Relaxed structures from a DFT study of interstitial H in amorphous In-Ga-Zn oxide (In:Ga:Zn = 3:2:1)

They can include metastable forms and reference structures, such as a clean host or a free molecule. Learned potentials proposed many of the starting structures, and made any amorphous part.

A periodic cell (Ga24HIn36O102Zn12, charge -1), relaxed in r2SCAN:
175
Lattice="12.9798 0 0 0 12.9798 0 0 0 12.9798" pbc="T T T"
Ga 0.178 7.543 0.025
O 2.324 3.267 0.103
O 1.867 6.855 0.137
O 3.556 11.2 0.227
O 4.424 5.012 0.377
Ga 10.049 1.079 0.52
In 8.059 3.28 0.506
In 8.313 7.496 0.461
O 0.352 9.27 0.617
O 8.21 1.113 0.737
In 10.951 5.007 0.732
In 4.515 2.962 0.757
O 4.316 8.576 0.891
Zn 4.047 0.035 1.06
O 8.94 5.42 1.087
O 11.176 12.777 1.148
O 10.18 2.831 1.242
Ga 0.904 3.685 1.206
O 12.071 6.752 1.243
In 9.908 10.796 1.345
In 0.246 0.403 1.525
Ga 5.722 5.768 1.555
Zn 2.888 7.496 1.643
Ga 4.562 10.189 1.714
O 9.458 8.628 1.819
O 0.793 11.425 1.914
O 5.429 1.494 2.045
O 6.747 4.114 1.994
O 2.426 0.466 2.128
O 0.089 2.329 2.144
In 7.056 0.104 2.181
O 5.263 11.888 2.18
O 1.571 4.912 2.46
O 8.342 11.488 2.564
O 4.274 6.354 2.667
O 6.949 6.786 2.663
In 0.041 9.468 2.704
O 4.005 3.471 2.804
O 11.517 4.733 2.934
O 11.16 10.452 2.947
O 1.552 7.875 3.025
O 3.151 10.398 3.02
In 0.071 6.244 3.092
In 11.273 2.694 3.18
In 8.228 5.184 3.213
O 5.764 9.555 3.177
Ga 3.198 5.004 3.355
Zn 6.159 2.787 3.482
Ga 10.088 8.115 3.512
Ga 1.771 11.86 3.519
In 3.331 1.652 3.558
O 10.357 0.822 3.745
O 11.927 7.954 3.89
O 0.177 0.07 3.952
In 5.616 7.636 3.992
O 7.459 1.257 4.081
In 7.571 10.227 4.058
O 9.565 6.433 4.225
In 4.628 11.376 4.239
In 11.337 12 4.249
O 9.314 3.549 4.353
O 0.876 10.44 4.448
In 2.462 9.054 4.683
O 3.026 12.771 4.673
Ga 9.102 1.681 4.755
O 1.828 2.496 4.812
O 6.653 4.351 4.757
O 9.154 9.137 4.756
Zn 11.003 5.156 4.861
O 4.898 1.817 4.976
O 3.894 7.609 5.017
O 6.481 11.752 4.976
Ga 0.431 1.406 5.201
O 3.26 4.941 5.2
O 0.036 5.574 5.247
O 11.997 2.56 5.297
O 6.566 8.516 5.683
Zn 12.674 7.507 5.757
O 3.866 10.3 5.839
In 6.409 0.564 6.001
In 5.014 3.711 6.011
Zn 8.436 7.863 6.107
In 1.454 4.114 6.201
O 11.132 11.505 6.233
In 8.296 4.174 6.259
O 1.476 8.011 6.29
Zn 3.106 1.015 6.382
O 9.455 1.76 6.573
In 3.348 6.627 6.703
O 1.039 0.643 6.839
O 6.77 2.479 6.801
O 10.474 4.727 6.75
O 7.873 6.151 6.779
O 11.06 7.771 6.801
O 3.315 2.875 7.047
O 7.78 12.56 7.345
O 4.554 0.014 7.358
In 11.255 2.795 7.381
Ga 5.805 8.692 7.353
Ga 4.281 11.145 7.389
O 5.116 5.177 7.638
In 10.662 9.76 7.588
In 12.57 12.248 7.588
Zn 1.519 9.3 7.673
O 8.583 9.308 7.655
O 0.335 3.142 7.798
Ga 10.812 6.241 7.811
Ga 9.444 0.297 7.93
O 2.224 5.342 7.854
O 4.08 8.182 7.892
O 5.914 10.452 7.956
O 12.773 10.223 8.139
O 11.289 0.807 8.31
Ga 6.789 5.836 8.307
O 2.741 10.698 8.32
Ga 7.783 10.945 8.294
O 8.015 4.11 8.418
Ga 7.166 2.481 8.617
O 6.578 7.682 8.689
O 9.736 11.538 8.707
Ga 1.046 1.738 8.77
In 3.682 3.844 8.853
O 12.086 6.019 9.104
Zn 1.01 6.288 9.106
O 9.557 6.596 9.138
Zn 4.58 0.769 9.226
O 8.547 1.374 9.259
O 5.5 2.537 9.34
O 1.524 8.162 9.34
O 0.8 12.816 9.344
O 2.76 1.865 9.512
O 10.725 3.37 9.52
In 8.304 8.285 9.686
O 10.712 8.99 9.682
Ga 2.179 11.65 9.769
In 3.523 8.39 9.897
O 7.828 10.323 10.136
In 9.043 4.863 10.231
O 7.097 5.679 10.202
In 12.82 9.481 10.216
H 6.114 0.373 10.305
O 3.719 12.365 10.408
Ga 9.731 2.091 10.467
O 0.279 2.138 10.552
O 1.273 5.026 10.551
Zn 10.041 10.813 10.594
In 12.38 4.21 10.713
Ga 10.823 7.183 10.661
O 3.934 4.198 10.817
In 12.381 0.199 11.035
O 1.657 10.368 10.973
O 11.895 11.203 11.05
O 4.75 9.564 11.062
O 4.283 6.963 11.254
Zn 5.847 1.541 11.373
O 12.436 7.772 11.358
O 8.773 3.257 11.512
In 5.672 5.095 11.511
O 10.737 5.429 11.494
O 9.182 7.69 11.529
In 2.246 1.766 11.597
Ga 4.609 11.311 11.638
O 10.569 1.023 11.668
In 2.679 5.347 12.023
Ga 7.463 10.644 11.965
O 6.188 11.877 12.326
O 6.219 3.135 12.38
Ga 5.322 8.171 12.353
O 9.216 10.993 12.411
O 1.004 0.124 12.47
O 4.113 1.265 12.463
O 6.944 9.062 12.75
O 12.656 4.133 12.91
O 6.428 6.563 12.959
In 1.479 10.915 12.973

A periodic cell (Ga24HIn36O102Zn12, charge -1), relaxed in HSE06:
175
Lattice="12.9798 0 0 0 12.9798 0 0 0 12.9798" pbc="T T T"
O 6.435 6.563 0.007
Ga 0.19 7.553 0.024
In 1.496 10.919 0.008
O 2.311 3.279 0.091
O 1.872 6.848 0.127
O 3.559 11.213 0.236
O 4.428 5.006 0.378
In 8.341 7.486 0.404
Ga 10.052 1.095 0.512
In 8.06 3.284 0.5
O 0.39 9.269 0.635
O 8.215 1.124 0.736
In 10.95 5.011 0.746
In 4.524 2.968 0.763
O 4.324 8.595 0.899
Zn 4.05 0.045 1.08
O 8.947 5.429 1.085
O 11.176 12.794 1.135
Ga 0.901 3.678 1.217
O 12.095 6.733 1.231
O 10.17 2.835 1.254
In 9.894 10.796 1.342
In 0.239 0.4 1.528
Ga 5.724 5.766 1.57
Zn 2.886 7.496 1.638
Ga 4.557 10.202 1.728
O 9.461 8.617 1.785
O 0.798 11.437 1.909
O 5.444 1.499 2.032
O 6.763 4.11 1.996
O 2.429 0.474 2.148
O 0.093 2.315 2.149
In 7.059 0.115 2.168
O 5.274 11.89 2.196
O 1.565 4.907 2.465
O 8.325 11.49 2.539
O 4.259 6.346 2.663
O 6.916 6.755 2.719
In 0.034 9.474 2.702
O 3.987 3.458 2.797
O 11.536 4.718 2.928
O 11.164 10.481 2.925
O 1.542 7.881 3.025
O 3.154 10.411 3.03
In 0.073 6.246 3.085
In 11.28 2.687 3.175
In 8.22 5.18 3.215
O 5.756 9.552 3.191
Ga 3.195 4.996 3.356
Zn 6.167 2.772 3.487
Ga 10.067 8.093 3.483
Ga 1.773 11.869 3.517
In 3.318 1.659 3.578
O 10.371 0.821 3.76
O 11.911 7.959 3.86
O 0.18 0.07 3.961
In 5.594 7.642 4.008
In 7.555 10.246 4.026
O 7.472 1.238 4.083
O 9.575 6.412 4.194
In 4.62 11.379 4.251
In 11.353 12.001 4.25
O 9.31 3.549 4.359
O 0.876 10.44 4.424
In 2.449 9.061 4.681
O 9.1 9.113 4.699
O 3.029 12.774 4.673
Ga 9.11 1.684 4.753
O 1.827 2.493 4.838
O 6.659 4.321 4.767
Zn 11.011 5.143 4.853
O 4.902 1.818 4.969
O 3.863 7.605 5.007
O 6.47 11.743 4.982
Ga 0.426 1.405 5.213
O 3.265 4.935 5.202
O 0.047 5.581 5.236
O 11.991 2.553 5.293
Zn 12.672 7.515 5.734
O 6.531 8.478 5.707
O 3.845 10.306 5.839
In 6.41 0.561 5.993
In 5.022 3.707 6.012
Zn 8.408 7.868 6.097
In 1.469 4.115 6.211
O 11.173 11.479 6.22
In 8.3 4.167 6.258
O 1.468 8.036 6.295
Zn 3.097 1.006 6.395
O 9.45 1.769 6.57
In 3.321 6.64 6.695
O 1.028 0.63 6.838
O 6.761 2.461 6.807
O 10.495 4.729 6.753
O 7.878 6.134 6.769
O 11.06 7.784 6.786
O 3.332 2.875 7.055
O 7.771 12.567 7.343
In 11.259 2.796 7.374
Ga 5.818 8.669 7.386
Ga 4.282 11.129 7.391
O 4.548 12.977 7.359
O 5.136 5.154 7.639
O 8.597 9.318 7.631
In 10.673 9.764 7.584
In 12.56 12.257 7.6
Zn 1.509 9.299 7.705
O 0.339 3.127 7.784
Ga 10.801 6.256 7.795
Ga 9.432 0.31 7.927
O 2.22 5.351 7.851
O 4.101 8.142 7.911
O 5.916 10.438 7.954
O 12.772 10.241 8.163
O 11.279 0.814 8.28
Ga 6.808 5.822 8.307
O 2.752 10.694 8.339
Ga 7.79 10.944 8.273
O 8.034 4.097 8.406
Ga 7.168 2.483 8.614
O 6.622 7.668 8.703
O 9.734 11.546 8.675
Ga 1.047 1.749 8.789
In 3.725 3.836 8.845
O 12.056 6.122 9.122
Zn 0.999 6.288 9.126
O 9.536 6.574 9.11
Zn 4.579 0.755 9.224
O 8.55 1.381 9.265
O 0.798 12.831 9.347
O 5.509 2.525 9.351
O 1.542 8.166 9.369
O 2.757 1.883 9.532
O 10.746 3.372 9.526
In 8.354 8.296 9.663
O 10.703 8.989 9.658
Ga 2.17 11.654 9.771
In 3.537 8.364 9.902
O 7.851 10.323 10.117
In 9.046 4.869 10.236
O 7.088 5.621 10.197
In 12.8 9.506 10.229
H 6.105 0.363 10.32
O 3.699 12.372 10.425
Ga 9.737 2.103 10.463
O 0.283 2.134 10.567
O 1.225 5.047 10.59
Ga 10.87 7.15 10.61
Zn 10.024 10.827 10.574
In 12.374 4.175 10.769
O 3.934 4.254 10.79
O 1.611 10.41 10.989
O 11.868 11.229 11.019
In 12.39 0.201 11.055
O 4.715 9.566 11.071
O 4.303 6.973 11.27
Zn 5.838 1.566 11.374
O 12.418 7.822 11.38
O 8.786 3.267 11.514
In 5.668 5.115 11.526
O 10.753 5.417 11.489
O 9.206 7.648 11.487
In 2.246 1.76 11.609
Ga 4.6 11.312 11.639
O 10.582 1.044 11.664
Ga 7.466 10.632 11.944
In 2.672 5.332 12.028
O 6.187 11.847 12.316
O 6.222 3.156 12.385
Ga 5.322 8.18 12.364
O 9.211 10.977 12.413
O 1.001 0.136 12.482
O 4.104 1.286 12.478
O 6.965 9.035 12.697
O 12.629 4.096 12.938

A periodic cell (Ga24HIn36O102Zn12, charge -1), relaxed in r2SCAN:
175
Lattice="12.9798 0 0 0 12.9798 0 0 0 12.9798" pbc="T T T"
O 1.888 6.794 0.043
H 7.881 0.628 0.14
O 3.578 11.206 0.154
O 4.484 5.001 0.312
In 8.323 7.558 0.401
In 8.138 3.503 0.512
O 0.467 9.284 0.61
Ga 10.191 1.114 0.653
In 4.569 2.928 0.728
In 11.01 5.09 0.671
O 4.316 8.553 0.816
Zn 4.08 0.032 1.018
O 8.272 0.934 0.995
Ga 0.971 3.678 1.145
O 8.993 5.503 1.084
O 12.125 6.819 1.206
O 10.12 2.861 1.301
In 9.838 10.786 1.339
O 11.248 12.8 1.343
Ga 5.739 5.799 1.514
In 0.347 0.453 1.555
Zn 2.891 7.467 1.561
Ga 4.563 10.14 1.661
O 2.48 0.861 1.795
O 9.416 8.666 1.812
O 0.922 11.476 1.946
O 6.793 4.184 2.034
O 5.465 1.477 2.149
O 0.049 2.393 2.102
O 5.278 11.843 2.055
O 1.608 4.881 2.44
In 7.004 0.044 2.599
O 4.288 6.377 2.618
O 6.963 6.823 2.631
In 0.069 9.44 2.664
O 4.092 3.518 2.771
O 8.459 11.518 2.763
O 11.478 4.83 2.892
O 11.188 10.414 2.873
In 0.102 6.238 3.046
O 1.582 7.831 2.974
O 3.16 10.281 2.971
In 11.291 2.799 3.212
In 8.255 5.258 3.227
O 5.797 9.571 3.155
Ga 3.24 5.022 3.338
In 3.359 1.674 3.461
Zn 6.114 2.901 3.512
Ga 10.124 8.215 3.497
Ga 1.655 11.754 3.655
O 10.325 0.943 3.778
O 11.949 7.954 3.853
O 0.137 0.04 3.965
In 5.65 7.65 3.962
In 4.583 11.339 4.149
In 11.185 12.043 4.109
O 7.428 1.409 4.215
In 7.568 10.194 4.164
O 9.334 3.664 4.33
O 9.521 6.56 4.256
O 2.995 12.753 4.447
O 0.86 10.313 4.479
In 2.499 8.965 4.64
O 6.457 11.929 4.717
Ga 9.098 1.818 4.792
O 1.883 2.429 4.841
Zn 10.969 5.284 4.836
O 9.24 9.211 4.794
O 6.636 4.35 4.851
O 4.771 1.826 5.038
O 3.959 7.57 5.005
Ga 0.42 1.393 5.199
O 3.239 4.928 5.181
O 0.02 5.603 5.182
O 12.066 2.641 5.285
O 6.64 8.575 5.639
Zn 12.685 7.541 5.731
O 3.844 10.322 5.775
In 6.332 0.576 6.034
Zn 8.532 7.81 6.048
In 4.988 3.732 6.138
In 1.385 4.148 6.086
O 11.14 11.467 6.102
Zn 3.097 1.158 6.284
In 8.299 4.198 6.307
O 1.5 7.998 6.257
O 9.373 1.994 6.601
O 10.477 4.827 6.698
In 3.458 6.607 6.711
O 11.039 7.782 6.743
O 1.084 0.604 6.788
O 7.862 6.178 6.824
O 6.561 2.421 6.936
O 3.317 2.941 7.181
O 7.847 12.597 7.244
O 4.462 0.006 7.266
Ga 5.909 8.723 7.347
Ga 4.257 11.13 7.345
In 11.272 2.902 7.391
In 12.579 12.213 7.45
In 10.656 9.777 7.499
Zn 1.52 9.292 7.628
O 8.574 9.325 7.615
O 5.069 5.293 7.652
O 2.069 5.468 7.72
O 0.415 3.142 7.763
Ga 10.807 6.282 7.82
O 4.14 8.258 7.816
Ga 9.511 0.368 7.906
O 5.953 10.521 7.853
O 11.357 0.832 8.059
O 12.775 10.216 8.079
Ga 7.847 10.99 8.232
O 2.735 10.693 8.293
O 7.885 4.056 8.408
Ga 6.773 5.853 8.358
O 9.772 11.584 8.643
Ga 7.182 2.353 8.652
O 6.581 7.719 8.737
Ga 0.936 1.673 8.756
In 3.065 4.011 8.947
Zn 4.31 0.892 9.051
O 12.081 6.258 9.136
Zn 0.972 6.397 9.082
O 9.546 6.553 9.15
O 8.699 1.431 9.223
O 10.88 3.634 9.319
O 1.568 8.21 9.33
O 0.711 12.793 9.297
O 2.649 1.898 9.539
O 10.694 9.018 9.607
O 5.828 1.786 9.709
In 8.37 8.282 9.653
Ga 2.117 11.663 9.708
In 3.58 8.393 9.819
In 9.176 4.634 10.099
O 7.887 10.357 10.077
O 7.223 5.66 10.217
In 12.783 9.528 10.172
O 1.411 4.901 10.344
O 3.647 12.441 10.335
O 0.223 2.101 10.548
Ga 10.851 7.154 10.622
Zn 10.009 10.802 10.556
O 4.069 4.186 10.684
In 12.396 4.16 10.674
O 1.621 10.412 10.942
In 12.252 0.242 11.026
O 4.76 9.599 10.993
O 11.836 11.223 11.046
Ga 8.72 1.401 11.084
O 4.32 6.968 11.184
O 12.436 7.842 11.345
In 5.78 5.042 11.478
O 10.776 5.433 11.486
O 9.257 7.814 11.53
Ga 4.539 11.342 11.527
Zn 6.146 1.246 11.564
In 2.285 1.642 11.636
O 8.864 3.223 11.572
O 10.432 0.951 11.792
In 2.776 5.312 11.94
Ga 7.428 10.721 11.862
O 6.172 12.075 11.918
Ga 5.336 8.184 12.283
O 0.948 0.103 12.437
O 4.234 1.235 12.416
O 9.145 11.102 12.421
O 6.311 3.132 12.465
O 6.899 9.179 12.717
O 12.721 4.182 12.863
O 6.456 6.618 12.925
Ga 0.235 7.574 12.949
In 1.49 10.963 12.942
O 2.374 3.288 12.974

A periodic cell (Ga24HIn36O102Zn12, charge -1), relaxed in HSE06:
175
Lattice="12.9798 0 0 0 12.9798 0 0 0 12.9798" pbc="T T T"
O 1.889 6.795 0.018
H 7.903 0.622 0.143
O 3.566 11.219 0.168
O 4.474 5.001 0.311
In 8.338 7.545 0.352
In 8.144 3.546 0.483
Ga 10.186 1.125 0.645
O 0.481 9.287 0.621
In 4.605 2.939 0.732
In 11.013 5.093 0.672
O 4.314 8.571 0.828
Zn 4.087 0.046 1.034
O 8.291 0.88 1.009
O 8.999 5.511 1.074
Ga 0.967 3.672 1.155
O 12.147 6.8 1.187
O 10.097 2.863 1.306
O 11.282 12.852 1.326
In 9.793 10.763 1.353
Ga 5.735 5.792 1.526
In 0.356 0.462 1.564
Zn 2.884 7.458 1.555
Ga 4.535 10.152 1.683
O 2.485 0.868 1.817
O 9.422 8.64 1.777
O 0.926 11.49 1.94
O 6.801 4.176 2.031
O 5.483 1.476 2.14
O 0.064 2.39 2.125
O 5.262 11.843 2.087
O 1.611 4.884 2.435
In 6.998 0.038 2.586
O 4.271 6.367 2.616
O 6.928 6.785 2.691
In 0.05 9.447 2.658
O 8.394 11.477 2.737
O 4.088 3.505 2.764
O 11.186 10.461 2.844
O 11.512 4.808 2.871
In 0.106 6.243 3.031
O 1.567 7.839 2.969
O 3.147 10.29 2.995
In 11.289 2.785 3.198
In 8.235 5.235 3.236
O 5.768 9.562 3.172
Ga 3.241 5.007 3.339
In 3.355 1.679 3.477
Zn 6.126 2.875 3.522
Ga 10.094 8.165 3.467
Ga 1.667 11.75 3.646
O 10.352 0.925 3.81
O 11.926 7.958 3.815
O 0.158 0.045 3.982
In 5.617 7.652 3.976
In 11.236 12.04 4.124
O 7.443 1.367 4.216
O 9.537 6.515 4.21
In 7.532 10.186 4.159
In 4.57 11.335 4.172
O 9.349 3.646 4.306
O 2.999 12.753 4.443
O 0.846 10.315 4.45
In 2.471 8.961 4.651
O 9.19 9.173 4.732
O 6.438 11.905 4.747
Ga 9.105 1.811 4.786
Zn 10.983 5.26 4.81
O 1.901 2.425 4.886
O 6.676 4.305 4.867
O 4.782 1.833 5.031
O 3.924 7.561 5.006
Ga 0.426 1.397 5.217
O 3.245 4.907 5.184
O 0.031 5.616 5.163
O 12.079 2.651 5.275
Zn 12.666 7.561 5.706
O 6.614 8.56 5.651
O 3.817 10.322 5.786
In 6.333 0.567 6.034
In 1.383 4.173 6.074
Zn 8.519 7.831 6.053
O 11.181 11.434 6.098
In 5.017 3.716 6.162
Zn 3.101 1.174 6.298
In 8.335 4.191 6.306
O 1.468 8.027 6.262
O 9.369 2.031 6.589
O 10.504 4.833 6.684
In 3.502 6.585 6.719
O 11.017 7.803 6.723
O 1.067 0.595 6.802
O 7.917 6.17 6.814
O 6.549 2.388 6.951
O 3.375 2.931 7.231
O 7.852 12.611 7.248
O 4.454 0 7.271
In 11.289 2.916 7.377
Ga 5.915 8.726 7.364
Ga 4.25 11.128 7.35
In 10.668 9.784 7.51
In 12.568 12.214 7.466
O 5.129 5.333 7.577
O 8.59 9.356 7.593
O 0.443 3.134 7.749
O 2.083 5.472 7.715
Zn 1.52 9.282 7.666
Ga 10.793 6.301 7.799
O 4.16 8.232 7.837
Ga 9.504 0.394 7.918
O 5.952 10.524 7.851
O 11.349 0.849 8.004
O 12.775 10.226 8.11
Ga 7.856 11.004 8.223
Ga 6.812 5.858 8.337
O 2.742 10.694 8.315
O 7.893 4.049 8.386
O 9.778 11.606 8.633
Ga 7.18 2.353 8.658
O 6.635 7.722 8.726
Ga 0.91 1.659 8.767
In 2.981 3.984 8.965
Zn 4.303 0.905 9.054
Zn 0.963 6.399 9.085
O 12.07 6.351 9.104
O 9.541 6.546 9.14
O 8.706 1.454 9.229
O 10.909 3.682 9.29
O 0.694 12.79 9.305
O 1.594 8.203 9.361
O 2.619 1.891 9.568
In 8.409 8.303 9.634
O 10.676 9.037 9.597
O 5.821 1.794 9.71
Ga 2.105 11.665 9.715
In 3.596 8.368 9.828
In 9.181 4.631 10.079
O 7.897 10.367 10.064
O 7.211 5.62 10.198
In 12.762 9.552 10.187
O 1.372 4.892 10.351
O 3.623 12.452 10.358
O 0.191 2.086 10.544
O 4.043 4.248 10.648
Ga 10.873 7.139 10.598
Zn 9.998 10.826 10.552
In 12.382 4.119 10.71
O 4.72 9.599 11.008
O 1.58 10.442 10.958
O 11.82 11.243 11.045
In 12.255 0.243 11.069
Ga 8.705 1.413 11.102
O 4.348 6.975 11.199
O 12.42 7.878 11.352
In 5.758 5.072 11.468
O 10.806 5.432 11.477
O 9.268 7.789 11.5
Ga 4.52 11.34 11.535
Zn 6.181 1.253 11.561
O 8.9 3.25 11.568
In 2.305 1.625 11.657
O 10.434 0.964 11.789
In 2.759 5.289 11.948
Ga 7.422 10.712 11.85
O 6.154 12.036 11.929
Ga 5.332 8.191 12.301
O 0.961 0.118 12.446
O 4.248 1.258 12.436
O 9.136 11.068 12.434
O 6.318 3.191 12.458
O 6.916 9.148 12.673
O 12.698 4.142 12.881
Ga 0.24 7.588 12.94
O 2.358 3.286 12.963
O 6.458 6.612 12.952
In 1.491 10.968 12.954

A periodic cell (Ga24HIn36O102Zn12, charge -1), relaxed in r2SCAN:
175
Lattice="12.9798 0 0 0 12.9798 0 0 0 12.9798" pbc="T T T"
O 2.348 3.261 0.016
O 1.835 6.723 0.096
O 3.574 11.196 0.141
O 4.452 4.991 0.286
In 8.234 7.563 0.49
In 8.063 3.369 0.557
O 0.439 9.216 0.567
Ga 10.104 1.135 0.672
In 4.534 2.93 0.735
In 10.938 5.026 0.733
O 4.296 8.554 0.836
O 8.241 1.19 0.874
O 8.913 5.45 1.109
Zn 4.053 12.97 1.05
Ga 0.97 3.739 1.157
O 12.015 6.817 1.216
O 10.242 2.899 1.299
In 9.903 10.837 1.3
O 11.209 12.803 1.28
Ga 5.699 5.791 1.499
In 0.294 0.427 1.554
Zn 2.864 7.462 1.571
Ga 4.581 10.163 1.643
O 9.36 8.709 1.839
O 0.819 11.414 1.866
O 6.701 4.148 2.043
O 2.45 0.465 2.107
O 5.409 1.487 2.142
O 0.146 2.386 2.102
O 5.343 11.846 2.066
In 7.075 0.162 2.3
O 1.549 4.909 2.508
O 4.257 6.333 2.616
O 6.926 6.824 2.611
In 0.056 9.478 2.641
O 8.417 11.573 2.598
O 3.934 3.461 2.732
O 11.473 4.812 2.929
O 11.16 10.431 2.896
In 0.048 6.29 3.043
O 1.545 7.873 2.963
O 3.191 10.373 2.956
In 11.369 2.772 3.203
In 8.189 5.224 3.239
O 5.797 9.555 3.159
Ga 3.209 4.996 3.367
In 3.424 1.619 3.543
Ga 10.084 8.202 3.496
Ga 1.826 11.835 3.465
Zn 6.154 2.844 3.558
O 10.456 0.929 3.804
O 0.22 0.082 3.915
O 11.909 7.992 3.869
In 5.606 7.638 3.975
In 7.616 10.247 3.994
O 7.491 1.299 4.157
O 9.487 6.532 4.23
In 4.669 11.318 4.19
In 11.349 12.02 4.166
O 9.34 3.597 4.422
O 0.907 10.436 4.383
In 2.452 9.02 4.643
O 3.097 12.726 4.604
Ga 9.144 1.726 4.788
O 6.677 4.396 4.837
Zn 10.91 5.28 4.828
O 9.166 9.192 4.782
O 3.851 7.53 4.939
O 6.514 11.77 4.937
O 4.933 1.904 5.002
O 2.008 2.346 5.036
O 3.215 4.834 5.216
O 12.918 5.654 5.182
Ga 0.504 1.308 5.255
O 12.265 2.709 5.265
Zn 12.624 7.583 5.742
O 6.545 8.437 5.707
O 3.894 10.227 5.781
In 6.397 0.546 6.024
In 1.238 4.175 5.99
Zn 8.447 7.869 6.074
O 11.153 11.481 6.14
In 5.051 3.704 6.19
O 1.443 8.017 6.236
In 8.286 4.218 6.316
Zn 3.072 1.093 6.365
O 9.607 1.704 6.589
O 10.466 4.774 6.724
In 3.446 6.563 6.675
O 11.014 7.775 6.821
O 1.031 0.524 6.877
O 6.807 2.404 6.874
O 8.024 6.201 6.926
O 4.528 12.971 7.23
In 11.352 2.911 7.255
Ga 4.192 11.155 7.311
Ga 5.754 8.665 7.354
O 7.877 12.563 7.437
O 3.708 2.699 7.459
O 5.172 5.384 7.498
Zn 1.497 9.281 7.626
O 8.578 9.428 7.642
In 10.655 9.786 7.555
In 12.471 12.171 7.633
O 2.055 5.402 7.656
O 0.477 3.192 7.794
Ga 10.755 6.258 7.851
O 4.033 8.179 7.878
O 5.82 10.451 7.912
Ga 9.589 0.322 7.969
O 12.756 10.141 8.136
Ga 7.599 10.939 8.227
O 11.638 1.058 8.262
Ga 6.784 5.911 8.34
O 2.677 10.716 8.256
O 7.933 4.044 8.447
Ga 7.266 2.316 8.661
O 6.596 7.766 8.737
O 10.303 11.726 8.718
Ga 0.651 1.603 8.798
Zn 4.254 1.105 8.931
In 2.822 3.892 8.951
Zn 0.916 6.352 8.991
O 12.078 5.896 9.065
O 9.57 6.573 9.249
O 8.834 1.455 9.271
O 1.477 8.153 9.314
O 10.774 3.49 9.372
O 0.645 12.707 9.443
O 2.457 1.827 9.547
H 10.467 2.605 9.633
O 5.902 1.698 9.676
In 8.368 8.353 9.669
O 10.646 9.019 9.689
Ga 2.138 11.669 9.72
In 3.46 8.425 9.88
O 7.931 10.465 10.048
In 9.04 4.696 10.213
O 7.136 5.681 10.207
In 12.803 9.468 10.217
O 1.379 4.915 10.344
O 3.675 12.465 10.285
O 0.092 2.124 10.63
O 3.998 4.171 10.612
Zn 10.098 10.838 10.601
In 12.388 4.22 10.727
Ga 10.73 7.171 10.764
O 1.721 10.322 10.915
O 4.751 9.601 10.976
In 12.227 0.172 11.139
Ga 8.664 1.326 11.156
O 4.235 6.981 11.206
O 12.418 7.706 11.309
O 11.938 11.105 11.278
In 5.706 5.002 11.454
O 10.694 5.391 11.509
Ga 4.523 11.356 11.498
Zn 6.048 1.208 11.577
In 2.226 1.646 11.625
O 8.806 3.172 11.583
O 9.153 7.809 11.595
O 10.392 0.924 11.794
In 2.759 5.324 11.913
Ga 7.43 10.761 11.865
O 6.156 12.102 11.912
Ga 5.3 8.195 12.28
O 6.239 3.095 12.418
O 9.163 11.095 12.385
O 0.969 0.103 12.475
O 4.148 1.206 12.47
O 6.862 9.219 12.709
O 12.727 4.286 12.889
O 6.4 6.626 12.906
In 1.458 10.912 12.903
Ga 0.18 7.499 12.962
